Relaxed surfaces of Ti5Si3N (P63/mcm)

Miller indices refer to the conventional cell with roughly a = 7.4 Å, c = 5.1 Å. A slab's termination, or an adsorbate's site, needn't be the most stable one. Unless it was free, the lattice is the bulk crystal's, which may come from another functional.

A (11-22) slab with H added as an adsorbate (HN10Si30Ti50), relaxed in r2SCAN with the first 48 atoms held:
91
Lattice="9.0179 0 0 0 12.8191 0 0 0 24.5058" pbc="T T F"
Si 6.297 0 6.252
Ti 1.641 1.469 6.529
Ti 1.641 11.35 6.529
N 2.951 0 6.645
Ti 7.367 2.208 6.639
Si 5.445 3.798 6.631
Si 5.445 9.021 6.631
Ti 7.367 10.611 6.639
Ti 2.94 4.239 6.655
Ti 2.94 8.58 6.655
Si 0.471 3.784 6.944
Ti 5.501 6.41 6.895
N 7.388 6.41 6.89
Si 0.471 9.035 6.944
Ti 0.359 6.41 7.002
Si 8.638 0 7.232
Ti 4.391 1.436 7.407
Ti 4.391 11.383 7.407
Si 3 6.41 7.951
Ti 7.495 4.89 8.323
Ti 7.495 7.929 8.323
Si 2.441 2.626 8.68
Si 2.441 10.193 8.68
Ti 8.894 2.092 8.842
Ti 8.894 10.727 8.842
Ti 2.276 0 8.89
N 4.384 0 8.891
Ti 4.341 4.352 8.909
N 8.932 6.41 8.901
Ti 4.341 8.467 8.909
Ti 6.571 0 9.013
Si 6.342 2.626 8.999
Si 6.342 10.193 8.999
Ti 1.371 4.935 9.494
Ti 1.371 7.884 9.494
Si 5.749 6.41 9.628
Si 0.079 0 10.34
Ti 4.46 1.473 10.436
Ti 4.46 11.347 10.436
Si 8.418 3.78 10.771
Si 8.418 9.04 10.771
Ti 8.259 6.41 10.894
N 5.887 0 11.003
Ti 1.378 2.133 11.003
Ti 5.887 4.228 11.003
N 1.378 6.41 11.003
Ti 5.887 8.591 11.003
Ti 1.378 10.686 11.003
Ti 3.516 6.41 11.108
Si 3.356 3.78 11.233
Si 3.356 9.042 11.236
Ti 7.317 1.475 11.591
Ti 7.313 11.346 11.565
Si 2.675 0 11.661
Si 6.024 6.41 12.372
Ti 1.386 4.94 12.506
Ti 1.382 7.883 12.513
Ti 5.207 0.001 12.994
Si 5.436 2.631 13.029
Si 5.435 10.193 13.006
Ti 0.475 -0.001 13.113
N 7.386 0.015 13.12
Ti 7.432 4.355 13.098
N 2.84 6.415 13.102
Ti 7.435 8.463 13.095
Ti 2.882 2.084 13.163
Ti 2.881 10.736 13.166
Si 0.317 2.628 13.294
Si 0.318 10.189 13.327
Ti 4.27 4.895 13.673
Ti 4.278 7.932 13.678
Si 8.775 6.402 14.066
Ti 7.378 11.394 14.593
Ti 7.392 1.457 14.654
Si 3.144 12.817 14.797
Si 2.274 3.789 15.043
Ti 2.394 6.407 15.002
N 4.38 6.418 15.109
Ti 6.271 6.412 15.101
Si 2.29 9.037 15.064
Si 6.256 3.819 15.315
Ti 8.84 8.573 15.347
N 8.833 12.779 15.324
Ti 4.378 2.21 15.382
Ti 8.81 4.183 15.376
Si 6.339 9.021 15.374
Ti 4.419 10.601 15.368
Ti 1.084 1.49 15.482
Ti 1.127 11.35 15.478
Si 5.47 0.002 15.767
H 8.557 2.426 16.086

A (11-22) slab with H added as an adsorbate (HN10Si30Ti50), relaxed in r2SCAN with the first 48 atoms held:
91
Lattice="9.0179 0 0 0 12.8191 0 0 0 24.5058" pbc="T T F"
Si 6.297 0 6.252
Ti 1.641 1.469 6.529
Ti 1.641 11.35 6.529
N 2.951 0 6.645
Ti 7.367 2.208 6.639
Si 5.445 3.798 6.631
Si 5.445 9.021 6.631
Ti 7.367 10.611 6.639
Ti 2.94 4.239 6.655
Ti 2.94 8.58 6.655
Si 0.471 3.784 6.944
Ti 5.501 6.41 6.895
N 7.388 6.41 6.89
Si 0.471 9.035 6.944
Ti 0.359 6.41 7.002
Si 8.638 0 7.232
Ti 4.391 1.436 7.407
Ti 4.391 11.383 7.407
Si 3 6.41 7.951
Ti 7.495 4.89 8.323
Ti 7.495 7.929 8.323
Si 2.441 2.626 8.68
Si 2.441 10.193 8.68
Ti 8.894 2.092 8.842
Ti 8.894 10.727 8.842
Ti 2.276 0 8.89
N 4.384 0 8.891
Ti 4.341 4.352 8.909
N 8.932 6.41 8.901
Ti 4.341 8.467 8.909
Ti 6.571 0 9.013
Si 6.342 2.626 8.999
Si 6.342 10.193 8.999
Ti 1.371 4.935 9.494
Ti 1.371 7.884 9.494
Si 5.749 6.41 9.628
Si 0.079 0 10.34
Ti 4.46 1.473 10.436
Ti 4.46 11.347 10.436
Si 8.418 3.78 10.771
Si 8.418 9.04 10.771
Ti 8.259 6.41 10.894
N 5.887 0 11.003
Ti 1.378 2.133 11.003
Ti 5.887 4.228 11.003
N 1.378 6.41 11.003
Ti 5.887 8.591 11.003
Ti 1.378 10.686 11.003
Ti 3.514 6.412 11.105
Si 3.345 3.791 11.208
Si 3.349 9.032 11.212
Ti 7.32 1.474 11.582
Ti 7.322 11.347 11.573
Si 2.695 -0.001 11.682
Si 6.03 6.408 12.381
Ti 1.382 4.942 12.499
Ti 1.387 7.886 12.509
Ti 5.218 0.001 12.977
Si 5.456 10.191 13.028
Ti 0.498 0.001 13.119
N 7.41 0.003 13.117
Ti 2.911 2.12 13.146
Si 5.46 2.631 13.087
Ti 7.43 4.341 13.103
N 2.843 6.423 13.094
Ti 7.438 8.47 13.095
Ti 2.896 10.689 13.139
Si 0.325 10.194 13.328
Si 0.356 2.637 13.368
Ti 4.266 4.901 13.671
Ti 4.279 7.929 13.677
Si 8.762 6.411 14.041
Ti 7.423 1.421 14.631
Ti 7.405 11.401 14.613
Si 3.128 12.792 14.641
Si 2.225 3.832 14.939
Ti 2.384 6.414 14.993
N 4.375 6.406 15.112
Ti 6.261 6.398 15.105
Si 2.282 9.032 15.054
Ti 8.828 8.577 15.349
N 8.889 0.034 15.361
Si 6.266 3.749 15.352
Ti 8.798 4.251 15.352
Si 6.317 9.03 15.359
Ti 4.398 10.633 15.371
Ti 1.264 1.489 15.55
Ti 4.248 2.172 15.493
Ti 1.14 11.357 15.466
Si 5.496 0.009 15.728
H 2.759 1.85 16.673
